Relaxed surfaces of Ca3Ni3Ga8 (Immm)

Miller indices refer to the conventional cell with roughly a = 4.2 Å, b = 9.8 Å, c = 12.3 Å. A slab's termination, or an adsorbate's site, needn't be the most stable one. Unless it was free, the lattice is the bulk crystal's, which may come from another functional.

A (001) slab (6 Ca, 16 Ga and 6 Ni atoms), relaxed in r2SCAN:
28
Lattice="4.1538 0 0 0 9.6735 0 0 0 25.4526" pbc="T T F"
Ca 0 0 7.533
Ga 0 3.565 7.748
Ga 0 6.108 7.748
Ga 2.077 2.087 8.293
Ga 2.077 7.587 8.293
Ni 2.077 0 9.525
Ni 0 2.23 9.723
Ni 0 7.444 9.723
Ca 2.077 4.837 9.75
Ga 2.077 2.002 11.02
Ga 2.077 7.671 11.02
Ca 0 0 11.796
Ga 0 3.45 11.787
Ga 0 6.224 11.787
Ga 2.077 1.387 13.666
Ca 2.077 4.837 13.657
Ga 2.077 8.287 13.666
Ga 0 2.834 14.433
Ga 0 6.839 14.433
Ca 0 0 15.702
Ni 2.077 2.607 15.729
Ni 2.077 7.066 15.729
Ni 0 4.837 15.928
Ga 0 2.75 17.16
Ga 0 6.923 17.16
Ga 2.077 1.271 17.705
Ga 2.077 8.402 17.705
Ca 2.077 4.837 17.92

A (010) slab (9 Ca, 24 Ga and 9 Ni atoms), relaxed in r2SCAN with the first 14 atoms held:
42
Lattice="4.1538 0 0 0 12.1756 0 0 0 28.1529" pbc="T T F"
Ga 2.077 2.054 12.347
Ga 2.077 10.121 12.347
Ga 2.077 4.697 12.997
Ga 2.077 7.479 12.997
Ni 0 6.088 13.144
Ni 2.077 0 13.631
Ga 0 1.391 13.778
Ga 0 10.785 13.778
Ga 0 4.033 14.429
Ga 0 8.142 14.429
Ni 0 0 15.806
Ca 2.077 2.172 15.806
Ca 2.077 6.088 15.806
Ca 2.077 10.003 15.806
Ga 0 3.826 7.759
Ga 0 8.35 7.759
Ga 0 1.325 8.018
Ga 0 10.851 8.018
Ni 2.077 0 8.455
Ni 0 6.088 8.806
Ga 2.077 4.786 8.971
Ga 2.077 7.39 8.971
Ga 2.077 2.133 9.481
Ga 2.077 10.042 9.481
Ca 0 0 10.892
Ca 0 3.929 11.022
Ni 2.077 6.088 11.024
Ca 0 8.247 11.022
Ga 0 4.027 17.105
Ga 0 8.148 17.105
Ga 0 1.4 17.86
Ga 0 10.776 17.86
Ni 2.077 0 18.007
Ga 2.077 4.485 18.462
Ni 0 6.088 18.456
Ga 2.077 7.691 18.462
Ga 2.077 1.98 19.452
Ga 2.077 10.195 19.452
Ni 2.077 6.088 20.118
Ca 0 0 20.619
Ca 0 4.08 20.667
Ca 0 8.096 20.667

A (011) slab (6 Ca, 16 Ga and 6 Ni atoms), relaxed in r2SCAN with the first 10 atoms held:
28
Lattice="4.1538 0 0 2.0769 7.7753 0 0 0 29.0334" pbc="T T F"
Ga 4.154 4.174 12.219
Ca 4.154 0.45 12.848
Ga 2.077 2.764 12.927
Ni 2.077 5.171 13.199
Ga 4.154 6.352 13.949
Ga 2.077 1.05 15.084
Ca 4.154 3.515 15.284
Ga 2.077 5.981 15.483
Ga 4.154 0.679 16.618
Ni 2.077 1.86 17.368
Ga 4.154 4.452 7.554
Ga 2.077 6.34 7.562
Ca 2.077 1.886 7.665
Ga 4.154 6.722 9.133
Ni 4.154 0.143 9.593
Ga 4.154 2.561 9.965
Ca 2.077 4.811 10.234
Ga 2.077 1.133 10.711
Ni 4.154 6.552 11.544
Ca 4.154 6.575 17.643
Ga 2.077 4.253 17.674
Ga 4.154 2.814 18.376
Ni 4.154 0.523 19.046
Ga 2.077 5.884 19.742
Ni 4.154 7.129 20.425
Ga 4.154 4.665 20.525
Ca 2.077 2.314 20.606
Ga 4.154 0.085 21.411

A (100) slab (15 Ca, 40 Ga and 15 Ni atoms), relaxed in r2SCAN:
70
Lattice="9.6735 0 0 0 12.1756 0 0 0 23.3275" pbc="T T F"
Ga 3.227 3.958 7.266
Ga 6.447 3.958 7.266
Ca 0 4.053 7.343
Ca 0 8.122 7.343
Ga 3.227 8.218 7.266
Ga 6.447 8.218 7.266
Ga 2.915 1.32 7.398
Ga 6.758 1.32 7.398
Ga 2.915 10.856 7.398
Ga 6.758 10.856 7.398
Ca 0 0 7.505
Ni 2.243 6.088 7.74
Ni 7.431 6.088 7.74
Ni 4.837 0 8.097
Ca 4.837 6.088 9.22
Ga 1.4 2.034 9.471
Ga 8.273 2.034 9.471
Ga 1.4 10.141 9.471
Ga 8.273 10.141 9.471
Ni 2.771 0 9.646
Ni 6.902 0 9.646
Ca 4.837 2.342 9.619
Ga 2.007 4.638 9.609
Ga 7.667 4.638 9.609
Ni 0 6.088 9.562
Ga 2.007 7.538 9.609
Ga 7.667 7.538 9.609
Ca 4.837 9.833 9.619
Ca 0 0 11.664
Ni 4.837 0 11.664
Ga 2.791 1.448 11.664
Ga 6.882 1.448 11.664
Ca 0 3.809 11.664
Ga 3.482 4.175 11.664
Ga 6.191 4.175 11.664
Ni 1.957 6.088 11.664
Ni 7.717 6.088 11.664
Ga 3.482 8 11.664
Ga 6.191 8 11.664
Ca 0 8.366 11.664
Ga 2.791 10.728 11.664
Ga 6.882 10.728 11.664
Ni 2.771 0 13.681
Ni 6.902 0 13.681
Ca 4.837 2.342 13.708
Ga 2.007 4.638 13.719
Ga 7.667 4.638 13.719
Ga 2.007 7.538 13.719
Ga 7.667 7.538 13.719
Ca 4.837 9.833 13.708
Ni 0 6.088 13.766
Ga 1.4 2.034 13.856
Ga 8.273 2.034 13.856
Ga 1.4 10.141 13.856
Ga 8.273 10.141 13.856
Ca 4.837 6.088 14.108
Ni 4.837 0 15.23
Ni 2.243 6.088 15.588
Ni 7.431 6.088 15.588
Ca 0 0 15.823
Ga 2.915 1.32 15.93
Ga 6.758 1.32 15.93
Ga 2.915 10.856 15.93
Ga 6.758 10.856 15.93
Ca 0 4.053 15.984
Ca 0 8.122 15.984
Ga 3.227 3.958 16.062
Ga 6.447 3.958 16.062
Ga 3.227 8.218 16.062
Ga 6.447 8.218 16.062
